Relaxed surfaces of V8O15 (P-1)

Miller indices refer to the conventional cell with roughly a = 5.5 Å, b = 7.1 Å, c = 13.5 Å, alpha = 101.5°, beta = 96.7°, gamma = 107.6°. A slab's termination, or an adsorbate's site, needn't be the most stable one. Unless it was free, the lattice is the bulk crystal's, which may come from another functional.

A (011) slab (90 O and 48 V atoms, net moment 60 μB), relaxed in r2SCAN:
138
Lattice="5.4392 0 0 -0.4461 16.3471 0 0 0 29.6639" pbc="T T F"
O 0.401 12.824 7.314
O 3.623 0.608 7.539
O 2.992 12.106 7.543
O 0.879 1.089 7.58
O 3.626 5.272 7.891
O 0.965 5.608 7.913
V 4.738 11.673 7.929
O 3.841 9.874 8.159
V 1.868 13.728 8.17
V 4.581 16.272 8.196
O 0.824 10.34 8.267
V 2.276 1.807 8.415
V 5.048 4.324 8.637
O 3.549 14.551 8.649
V 2.349 6.19 8.696
O 0.77 15.105 8.678
V 2.333 10.858 8.883
O 3.91 2.837 8.981
V 5.078 8.706 9.04
O 1.188 3.241 9.062
O 1.255 7.868 9.256
O 3.923 7.395 9.362
O 4.325 11.95 9.731
O 1.842 12.649 9.754
O 5.021 0.427 9.913
O 2.308 0.917 10.002
O 5.081 4.992 10.268
O 2.374 5.478 10.264
V 3.621 13.655 10.313
V 0.724 15.839 10.484
O 5.158 9.525 10.625
O 2.5 10.094 10.57
V 3.913 1.867 10.655
V 1.208 3.93 10.893
O -0.237 14.174 10.971
V 4.017 6.378 11.133
V 1.368 8.593 11.201
O 2.306 14.817 11.157
O 0.095 2.541 11.482
O 2.826 3.113 11.523
V 4.055 10.817 11.473
V 1.214 13.062 11.634
O 0.178 7.166 11.772
O 2.878 7.667 11.858
O 3.053 12.426 12.084
O 0.24 11.7 12.154
O 3.888 0.731 12.39
O 0.618 16.323 12.519
O 1.221 4.775 12.659
O 3.935 5.307 12.688
V 2.469 15.748 12.918
O 1.276 9.338 12.961
O 3.979 9.852 13.051
V 0.057 1.681 13.162
V 2.76 3.897 13.253
V 0.086 6.161 13.366
O 1.395 13.966 13.371
O 3.938 14.616 13.546
V 2.838 8.377 13.676
V 0.146 10.565 13.812
O 1.668 2.324 13.894
O 4.371 2.948 13.903
V 2.869 12.767 14.067
V 0.022 15.15 14.136
O 1.671 6.927 14.225
O 4.435 7.451 14.243
O 1.782 11.488 14.525
O 4.508 12.027 14.577
O 1.919 16.062 14.783
O 5.389 0.523 14.881
O 2.8 4.558 15.087
O 0.087 5.097 15.139
O 2.873 9.134 15.421
O 0.198 9.658 15.439
V 1.846 1.435 15.528
V 4.439 3.818 15.596
O 2.937 13.637 15.761
O 0.201 14.261 15.77
V 1.723 6.02 15.852
V 4.47 8.208 15.988
O 3.37 1.969 16.118
O 0.473 2.618 16.293
V 1.782 10.424 16.298
V 4.548 12.688 16.411
V 1.812 14.903 16.502
O 3.329 6.733 16.612
V 4.839 0.837 16.746
O 0.593 7.247 16.703
O 3.373 11.277 16.975
O 0.648 11.809 17.005
O 1.251 0.262 17.145
O 3.42 15.854 17.274
O 1.629 4.885 17.51
O 4.255 4.159 17.58
O 4.43 8.918 17.806
O 1.691 9.419 17.892
V 0.654 3.523 18.03
O 4.482 13.472 18.141
V 3.253 5.768 18.191
O 1.774 14.044 18.182
O 5.002 1.768 18.507
V 0.5 7.992 18.463
V 3.291 10.207 18.531
O 2.105 2.411 18.693
V 0.661 12.655 18.771
O 2.149 7.06 19.039
V 3.395 14.718 19.009
O 4.808 6.491 19.094
V 1.144 0.745 19.18
V 3.687 2.93 19.351
O 4.934 11.107 19.399
O 2.227 11.593 19.396
O 5 15.668 19.662
O 2.287 16.158 19.751
O 0.027 3.936 19.91
O 2.982 4.635 19.933
O 3.385 9.19 20.302
O 0.613 8.717 20.408
V 2.23 7.879 20.624
O 0.681 13.344 20.602
O 3.398 13.748 20.683
V 4.975 5.727 20.781
O 1.098 1.48 20.986
O 3.759 2.034 21.015
V 4.959 10.395 20.968
V 2.26 12.261 21.027
V 5.032 14.778 21.249
O 1.045 6.245 21.397
V 2.727 0.313 21.468
V 0 2.857 21.493
O 3.467 6.711 21.505
V 2.57 4.912 21.735
O 0.903 10.977 21.751
O 3.682 11.313 21.773
O 4.316 4.479 22.121
O 0.99 15.496 22.084
O 3.685 15.977 22.125
O 1.468 3.761 22.35

A (001) slab (30 O and 16 V atoms, net moment 20 μB), relaxed in r2SCAN:
46
Lattice="5.4392 0 0 -2.2524 6.6002 0 0 0 26.6867" pbc="T T F"
O 1.406 6.022 7.096
O -1.489 5.235 7.714
V 2.222 4.262 7.79
O 3.416 2.507 7.943
O 0.767 3.267 8.017
V 3.551 0.746 8.142
O 5.104 0.788 8.945
O 2.352 0.328 9.348
V -0.271 2.699 9.347
V -1.492 5.769 9.299
O 2.288 4.831 9.616
O -0.479 4.446 10.132
O 1.241 2.522 10.542
O 3.959 2.125 10.965
V 1.163 4.352 11.049
V 2.321 1.151 11.149
O -1.555 6.59 11.346
O 1.087 6.156 11.979
O 2.748 4.204 12.295
V 4.041 2.806 12.676
O 0.198 3.594 12.715
V 2.933 6.111 12.682
O 2.233 1.781 13.065
O 4.587 1.15 13.621
V 2.779 0.125 14.011
V 1.635 3.421 14.005
O -1.07 5.937 13.971
O 1.819 5.327 14.392
O 3.48 3.376 14.707
O 0.683 2.941 15.341
V 4.499 1.78 15.538
V 3.404 5.18 15.638
O 2.86 0.807 15.721
O 0.139 0.409 16.145
O -0.393 5.085 16.555
O 2.279 4.7 17.071
V 1.651 0.232 17.34
O 4.467 2.603 17.338
V 0.62 3.763 17.388
O 1.716 2.143 17.741
V 3.269 2.185 18.544
O 3.404 0.425 18.744
O -1.639 6.265 18.67
V 2.345 5.269 18.897
O 0.617 4.296 18.972
O 3.161 3.51 19.591
